Relaxed crystal structures

TiO(SO3) (R-3m), relaxed in r2SCAN+U+rVV10:
{"group": "R-3m", "cell": {"a": 5.404, "c": 20.693}, "sites": [["Ti", "6c", 0, 0, 0.1096], ["S", "6c", 0, 0, 0.3739], ["O", "6c", 0, 0, 0.1887], ["O", "18h", 0.1481, 0.8519, 0.5956]]}

TiO(SO3) (P21/c), relaxed in r2SCAN+U+rVV10:
{"group": "P2_1/c", "cell": {"a": 3.838, "b": 8.534, "c": 9.287, "beta": 91.35}, "sites": [["Ti", "4e", -0.2535, -0.0383, 0.1187], ["S", "4e", -0.0407, 0.3236, 0.0749], ["O", "4e", -0.2686, 0.0315, -0.0889], ["O", "4e", -0.1872, 0.1853, 0.1613], ["O", "4e", 0.2001, 0.2537, -0.0379], ["O", "4e", 0.222, 0.3973, 0.186]]}

TiO(SO3) (P21/c), relaxed in r2SCAN+U+rVV10:
{"group": "P2_1/c", "cell": {"a": 3.813, "b": 9.49, "c": 8.193, "beta": 96.52}, "sites": [["Ti", "4e", -0.0038, -0.0041, 0.2044], ["S", "4e", 0.1704, 0.2866, 0.0159], ["O", "4e", 0.5519, -0.017, 0.199], ["O", "4e", -0.0173, 0.1362, 0.0022], ["O", "4e", 0.109, 0.168, 0.3364], ["O", "4e", 0.0929, -0.1245, 0.4003]]}

Ti3O4(SO4)2 (Cccm), relaxed in r2SCAN+U+rVV10:
{"group": "Cccm", "cell": {"a": 9.092, "b": 8.607, "c": 10.177}, "sites": [["Ti", "4c", 0, 0, 0], ["Ti", "8l", 0.3761, 0.0998, 0], ["S", "8h", 0, 0.7663, 0.25], ["O", "8l", 0.3319, 0.3817, 0], ["O", "8l", 0.5958, 0.0988, 0], ["O", "16m", 0.3874, 0.1657, 0.1893], ["O", "16m", 0.5752, 0.3646, 0.1511]]}

SO2 (Aea2), relaxed in r2SCAN+U+rVV10:
{"group": "Aea2", "cell": {"a": 5.861, "b": 5.792, "c": 5.995}, "sites": [["S", "4a", 0, 0, 0], ["O", "8b", 0.1438, 0.1538, 0.127]]}

TiO(SO3) (I-4), relaxed in r2SCAN+U+rVV10:
{"group": "I-4", "cell": {"a": 8.951, "c": 7.783}, "sites": [["Ti", "8g", 0.1577, 0.0539, 0.1378], ["S", "8g", 0.3983, -0.1849, -0.0118], ["O", "8g", 0.0437, -0.1304, 0.1227], ["O", "8g", 0.3459, -0.0527, 0.0995], ["O", "8g", 0.2561, -0.2386, -0.1022], ["O", "8g", 0.4285, -0.3109, 0.1199]]}

TiO(SO3) (P-42m), relaxed in r2SCAN+U+rVV10:
{"group": "P-42m", "cell": {"a": 7.73, "c": 11.938}, "sites": [["Ti", "4n", 0.3692, 0.3692, 0.099], ["Ti", "4n", 0.3705, 0.3705, 0.3996], ["S", "2e", 0.5, 0, 0], ["S", "2f", 0.5, 0, 0.5], ["S", "2g", 0, 0, 0.0788], ["S", "2g", 0, 0, 0.3624], ["O", "4n", 0.1139, 0.1139, 0.6981], ["O", "4n", 0.3491, 0.3491, 0.2502], ["O", "4n", 0.3868, 0.3868, 0.5816], ["O", "4n", 0.3869, 0.3869, 0.9189], ["O", "8o", 0.1093, 0.3874, 0.4293], ["O", "8o", 0.1098, 0.3896, 0.0716]]}

TiO(SO3) (Fmm2), relaxed in r2SCAN+U+rVV10:
{"group": "Fmm2", "cell": {"a": 11.047, "b": 10.806, "c": 38.557}, "sites": [["Ti", "8d", 0.1298, 0, 0.0305], ["Ti", "8c", 0, 0.132, -0.0306], ["Ti", "8d", 0.1292, 0, 0.1238], ["Ti", "8c", 0, 0.1334, -0.1233], ["Ti", "8c", 0, 0.1323, 0.1847], ["Ti", "8d", 0.1297, 0, -0.1832], ["S", "8b", 0.25, 0.25, -0.0008], ["S", "8b", 0.25, 0.25, 0.1555], ["S", "8b", 0.25, 0.25, -0.1532], ["S", "4a", 0, 0, 0.2579], ["S", "4a", 0, 0, -0.2564], ["S", "8c", 0, 0.0956, 0.6114], ["S", "8c", 0, 0.1521, 0.5647], ["O", "8c", 0, 0.1141, 0.0243], ["O", "8d", 0.1121, 0, -0.0257], ["O", "16e", 0.2482, 0.1385, 0.0214], ["O", "16e", 0.1403, 0.2544, -0.0226], ["O", "8d", 0.147, 0, 0.0773], ["O", "8c", 0, 0.1541, -0.077], ["O", "8c", 0, 0.1153, 0.1301], ["O", "8d", 0.1123, 0, -0.1286], ["O", "8d", 0.112, 0, 0.1788], ["O", "8c", 0, 0.1154, -0.1773], ["O", "16e", 0.2484, 0.1389, 0.1332], ["O", "16e", 0.1406, 0.2549, -0.1313], ["O", "16e", 0.1405, 0.2525, 0.1773], ["O", "16e", 0.2476, 0.1388, -0.1754], ["O", "8c", 0, 0.1127, 0.2325], ["O", "8d", 0.1102, 0, -0.2312], ["O", "8d", 0.1116, 0, 0.2763], ["O", "8c", 0, 0.1138, -0.2751]]}

TiO(SO3) (P212121), relaxed in r2SCAN+U+rVV10:
{"group": "P2_12_12_1", "cell": {"a": 3.82, "b": 9.222, "c": 8.419}, "sites": [["Ti", "4a", 0.0008, 0.3706, -0.0348], ["S", "4a", 0.2182, 0.3184, 0.3314], ["O", "4a", 0.0161, 0.1602, 0.0285], ["O", "4a", 0.0566, 0.4066, 0.194], ["O", "4a", 0.4708, 0.2075, 0.2586], ["O", "4a", 0.4724, 0.4325, 0.4054]]}

TiO(SO3) (Fmm2), relaxed in r2SCAN+U+rVV10:
{"group": "Fmm2", "cell": {"a": 10.96, "b": 11.255, "c": 44.79}, "sites": [["Ti", "8d", 0.1336, 0, 0.0414], ["Ti", "8d", 0.134, 0, -0.0385], ["Ti", "8c", 0, 0.1272, 0.0919], ["Ti", "8c", 0, 0.1257, -0.0876], ["Ti", "8d", 0.1466, 0, 0.2472], ["Ti", "8d", 0.161, 0, -0.2151], ["S", "8b", 0.25, 0.25, 0.0679], ["S", "8b", 0.25, 0.25, -0.0638], ["S", "8b", 0.25, 0.25, 0.2655], ["S", "4a", 0, 0, 0.1552], ["S", "4a", 0, 0, -0.1508], ["S", "8c", 0, 0.1405, 0.6704], ["S", "8c", 0, 0.0996, 0.711], ["O", "8d", 0.1576, 0, 0.0022], ["O", "8c", 0, 0.1102, 0.0458], ["O", "8c", 0, 0.1106, -0.0422], ["O", "8d", 0.1143, 0, 0.0876], ["O", "8d", 0.1182, 0, -0.083], ["O", "16e", 0.253, 0.142, 0.0492], ["O", "16e", 0.2524, 0.1424, -0.0448], ["O", "16e", 0.1392, 0.2471, 0.087], ["O", "16e", 0.1393, 0.248, -0.0827], ["O", "8c", 0, 0.1086, 0.133], ["O", "8c", 0, 0.1082, -0.1308], ["O", "8d", 0.1138, 0, 0.1704], ["O", "8d", 0.1129, 0, -0.1678], ["O", "4a", 0, 0, 0.2284], ["O", "4a", 0, 0, -0.2203], ["O", "8d", 0.3159, 0, 0.2442], ["O", "8d", 0.3408, 0, -0.2141], ["O", "16e", 0.1666, 0.1819, 0.2461], ["O", "16e", 0.1739, 0.1763, -0.2144]]}

TiO(SO3) (P1), relaxed in r2SCAN+U+rVV10:
{"group": "P1", "cell": {"a": 7.733, "b": 7.725, "c": 18.952, "alpha": 79.56, "beta": 77.9, "gamma": 89.17}, "sites": [["Ti", "1a", 0.1, 0.1, 0.0625], ["Ti", "1a", -0.1597, -0.1597, 0.0624], ["Ti", "1a", 0.1674, -0.1062, -0.0655], ["Ti", "1a", -0.0963, 0.1579, -0.0663], ["Ti", "1a", 0.0088, 0.0055, 0.2597], ["Ti", "1a", -0.2529, -0.2549, 0.2596], ["Ti", "1a", 0.2666, -0.0249, -0.262], ["Ti", "1a", -0.0001, 0.24, -0.2626], ["Ti", "1a", -0.0511, -0.3124, 0.3817], ["Ti", "1a", -0.3231, -0.0501, 0.3945], ["Ti", "1a", 0.3251, 0.2932, -0.3836], ["Ti", "1a", 0.0709, 0.0339, -0.3974], ["S", "1a", 0.5034, 0.0036, -0.0031], ["S", "1a", -0.0014, 0.4987, -0.0032], ["S", "1a", 0.3481, -0.1632, 0.3218], ["S", "1a", -0.1394, 0.3467, 0.3215], ["S", "1a", 0.6665, 0.1448, -0.3236], ["S", "1a", 0.178, 0.636, -0.3223], ["S", "1a", -0.1758, -0.2341, 0.5355], ["S", "1a", 0.356, 0.2192, -0.5381], ["S", "1a", 0.3262, 0.5475, 0.1329], ["S", "1a", 0.4246, 0.372, 0.2158], ["S", "1a", 0.4606, 0.4975, 0.0432], ["S", "1a", 0.6015, 0.2464, 0.1614], ["O", "1a", 0.0915, -0.1398, 0.0501], ["O", "1a", -0.1376, 0.0889, 0.0507], ["O", "1a", 0.1419, 0.1342, -0.0552], ["O", "1a", -0.0829, -0.091, -0.0551], ["O", "1a", -0.0102, -0.2464, 0.2705], ["O", "1a", -0.242, -0.0194, 0.2754], ["O", "1a", 0.2543, 0.2273, -0.2736], ["O", "1a", 0.0295, 0.0023, -0.2749], ["O", "1a", -0.0662, -0.0656, 0.3757], ["O", "1a", -0.291, -0.2908, 0.3764], ["O", "1a", 0.3071, 0.046, -0.3781], ["O", "1a", 0.0796, 0.2745, -0.3781], ["O", "1a", 0.0703, 0.0688, 0.1612], ["O", "1a", -0.222, -0.2237, 0.1613], ["O", "1a", 0.2364, -0.0825, -0.1639], ["O", "1a", -0.065, 0.2182, -0.1646], ["O", "1a", 0.3661, 0.0915, 0.0437], ["O", "1a", 0.0821, 0.3654, 0.0445], ["O", "1a", -0.4083, -0.125, 0.0446], ["O", "1a", -0.1335, -0.4082, 0.0436], ["O", "1a", 0.4222, -0.0895, -0.0499], ["O", "1a", 0.1358, -0.3759, -0.05], ["O", "1a", -0.3667, 0.1376, -0.0491], ["O", "1a", -0.0919, 0.4123, -0.0493], ["O", "1a", 0.2608, -0.0293, 0.276], ["O", "1a", -0.0032, 0.2597, 0.2737], ["O", "1a", -0.5189, -0.2538, 0.274], ["O", "1a", -0.23, -0.5223, 0.2759], ["O", "1a", 0.5373, 0.0096, -0.2782], ["O", "1a", 0.2678, -0.2802, -0.2751], ["O", "1a", -0.2526, 0.237, -0.2762], ["O", "1a", 0.0402, 0.5095, -0.277], ["O", "1a", 0.2166, -0.2951, 0.3681], ["O", "1a", -0.052, -0.5658, 0.3684], ["O", "1a", -0.5661, -0.0756, 0.3685], ["O", "1a", -0.2704, 0.2166, 0.368], ["O", "1a", 0.5789, 0.2751, -0.3707], ["O", "1a", 0.3113, 0.5457, -0.3702], ["O", "1a", -0.1959, 0.0584, -0.3705], ["O", "1a", 0.0949, -0.2297, -0.3689], ["O", "1a", -0.0851, -0.3611, 0.4865], ["O", "1a", -0.3165, -0.1498, 0.4961], ["O", "1a", 0.3955, 0.3437, -0.489], ["O", "1a", 0.177, 0.1357, -0.4987], ["O", "1a", -0.0436, -0.095, 0.5297], ["O", "1a", -0.2534, -0.3263, 0.6067], ["O", "1a", 0.4851, 0.0786, -0.5335], ["O", "1a", 0.3483, 0.3129, -0.6091]]}

TiO(SO3) (P21/c), relaxed in r2SCAN:
{"group": "P2_1/c", "cell": {"a": 3.869, "b": 8.682, "c": 9.453, "beta": 92.03}, "sites": [["Ti", "4e", -0.2563, -0.0427, 0.1146], ["S", "4e", -0.0412, 0.3141, 0.0842], ["O", "4e", -0.2735, 0.0349, -0.0866], ["O", "4e", -0.1811, 0.1744, 0.1647], ["O", "4e", 0.1976, 0.2499, -0.0276], ["O", "4e", 0.2176, 0.3848, 0.196]]}

TiO(SO3) (Pnma), relaxed in r2SCAN+U+rVV10:
{"group": "Pnma", "cell": {"a": 3.792, "b": 6.266, "c": 12.216}, "sites": [["Ti", "4c", 0.1791, 0.25, 0.1514], ["S", "4c", 0.0733, 0.25, 0.8715], ["O", "4c", 0.1716, 0.25, 0.3162], ["O", "4c", 0.1576, 0.25, 0.9941], ["O", "8d", 0.1815, 0.5611, 0.1427]]}
